Relaxed structures: P42/mnm MgF2(100) on F-43m TbNiSb(110)

2 cells of MgF2(100) on 1 of TbNiSb(110), with [010] along [1-10]; the film is strained by +4.3% and −2.6% in the plane and −0.2% along its normal. The learned potential PET-MAD placed the film on the substrate, for up to three pairs of terminations. DFT then relaxed up to 6 Å on each side of the interface, with the rest of the substrate held and the rest of the film rigid, and the same atoms of each slab alone.

The interface (32 F, 16 Mg, 10 Ni, 10 Sb and 10 Tb atoms), relaxed in r2SCAN+rVV10:
78
Lattice="4.466 0 0 0 6.3159 0 0 0 53.76" pbc="T T F"
Sb 2.233 0.065 6.94
Tb 2.23 3.202 7.001
Ni 4.463 1.513 7.192
Sb 4.464 3.17 9.226
Ni 2.233 4.714 9.242
Tb 0.001 6.309 9.249
Sb 2.233 0 11.474
Ni 0 1.579 11.474
Tb 2.233 3.158 11.474
Tb 0 0 13.707
Sb 0 3.158 13.707
Ni 2.233 4.737 13.707
Sb 2.233 0 15.94
Ni 0 1.579 15.94
Tb 2.233 3.158 15.94
Tb 0 0 18.173
Sb 0 3.158 18.173
Ni 2.233 4.737 18.173
Sb 2.233 0 20.406
Ni 0 1.579 20.406
Tb 2.233 3.158 20.406
Sb 4.461 3.158 22.616
Ni 2.245 4.756 22.615
Tb 0.016 0 22.65
Tb 2.216 3.169 24.814
Sb 2.289 0.032 24.911
Ni 0.017 1.531 24.893
Ni 2.267 4.709 26.878
Sb 4.389 3.252 27.031
Tb 0.241 0.104 27.219
F 1.582 1.274 28.841
F 1.344 5.06 29.058
Mg 2.178 3.168 29.405
Mg 2.37 0.013 30.058
F 3.338 1.612 30.558
F 3.327 4.726 30.552
F 1.071 3.156 31.119
F 1.032 0.045 31.372
Mg 0.119 4.718 32.044
Mg 0.101 1.645 32.074
F 3.6 0.021 32.896
F 3.669 3.189 32.938
F 1.414 1.627 33.52
F 1.417 4.747 33.507
Mg 2.329 0.03 34.378
Mg 2.329 3.188 34.378
F 3.216 1.606 35.261
F 3.216 4.764 35.261
F 0.981 0.028 35.781
F 0.981 3.186 35.781
Mg 0.096 1.609 36.666
Mg 0.096 4.767 36.666
F 3.677 0.033 37.551
F 3.677 3.19 37.551
F 1.441 1.613 38.072
F 1.441 4.771 38.072
Mg 2.329 0.03 38.955
Mg 2.329 3.188 38.955
F 3.216 1.606 39.837
F 3.216 4.764 39.837
F 0.981 0.028 40.357
F 0.981 3.186 40.357
Mg 0.096 1.609 41.242
Mg 0.096 4.767 41.242
F 3.66 0.029 42.119
F 3.66 3.187 42.119
F 1.423 1.608 42.676
F 1.423 4.766 42.676
Mg 2.329 0.029 43.548
Mg 2.329 3.187 43.548
F 3.261 1.607 44.406
F 3.261 4.765 44.406
F 1.085 0.03 45.051
F 1.085 3.188 45.051
Mg 0.026 1.607 45.896
Mg 0.026 4.765 45.896
F 3.886 0.027 46.831
F 3.886 3.185 46.831

The strained slab of P42/mnm MgF2(100) alone (32 F and 16 Mg atoms), relaxed in r2SCAN+rVV10:
48
Lattice="4.466 0 0 0 6.3159 0 0 0 32" pbc="T T F"
F 1.658 1.629 6.994
F 1.658 4.786 6.994
Mg 2.276 0.05 7.914
Mg 2.276 3.208 7.914
F 3.337 1.629 8.757
F 3.337 4.787 8.757
F 1.048 0.05 9.405
F 1.048 3.208 9.405
Mg 0.116 1.629 10.256
Mg 0.116 4.787 10.256
F 3.675 0.05 11.13
F 3.675 3.208 11.13
F 1.442 1.629 11.693
F 1.442 4.787 11.693
Mg 2.346 0.051 12.569
Mg 2.346 3.209 12.569
F 3.232 1.627 13.451
F 3.232 4.784 13.451
F 0.997 0.048 13.971
F 0.997 3.206 13.971
Mg 0.113 1.63 14.856
Mg 0.113 4.788 14.856
F 3.693 0.053 15.741
F 3.693 3.211 15.741
F 1.457 1.633 16.262
F 1.457 4.791 16.262
Mg 2.346 0.051 17.145
Mg 2.346 3.209 17.145
F 3.232 1.627 18.027
F 3.232 4.784 18.027
F 0.997 0.048 18.547
F 0.997 3.206 18.547
Mg 0.113 1.63 19.432
Mg 0.113 4.788 19.432
F 3.677 0.05 20.309
F 3.677 3.208 20.309
F 1.44 1.628 20.866
F 1.44 4.786 20.866
Mg 2.346 0.049 21.738
Mg 2.346 3.207 21.738
F 3.278 1.628 22.596
F 3.278 4.785 22.596
F 1.101 0.051 23.241
F 1.101 3.209 23.241
Mg 0.043 1.627 24.086
Mg 0.043 4.785 24.086
F 3.903 0.047 25.021
F 3.903 3.205 25.021
